Relaxed crystal structures

FeTi2S5 (Cmcm), relaxed in PBEsol:
{"group": "Cmcm", "cell": {"a": 3.359, "b": 12.282, "c": 14.695}, "sites": [["Ti", "8f", 0, 0.2239, 0.0923], ["Fe", "4c", 0, 0.7015, 0.25], ["S", "8f", 0, 0.593, 0.1352], ["S", "8f", 0, 0.1417, 0.9474], ["S", "4c", 0, 0.3104, 0.25]]}

FeCr2Se5 (Cmcm), relaxed in PBEsol:
{"group": "Cmcm", "cell": {"a": 3.145, "b": 12.819, "c": 15.015}, "sites": [["Cr", "8f", 0, 0.2113, 0.11], ["Fe", "4c", 0, 0.6818, 0.25], ["Se", "8f", 0, 0.572, 0.131], ["Se", "8f", 0, 0.1588, 0.952], ["Se", "4c", 0, 0.3126, 0.25]]}

MnFeRu6 (Cmcm), relaxed in PBEsol:
{"group": "Cmcm", "cell": {"a": 2.659, "b": 9.572, "c": 16.032}, "sites": [["Mn", "4c", 0, 0.0931, 0.25], ["Fe", "4c", 0, 0.368, 0.25], ["Ru", "8f", 0, 0.1344, 0.0096], ["Ru", "8f", 0, 0.747, 0.1409], ["Ru", "8f", 0, 0.4819, 0.1172]]}

Re6MnFe (Cmcm), relaxed in PBEsol:
{"group": "Cmcm", "cell": {"a": 2.709, "b": 9.915, "c": 16.188}, "sites": [["Mn", "4c", 0, 0.0857, 0.25], ["Fe", "4c", 0, 0.3595, 0.25], ["Re", "8f", 0, 0.1359, 0.0098], ["Re", "8f", 0, 0.7382, 0.1449], ["Re", "8f", 0, 0.4819, 0.1201]]}
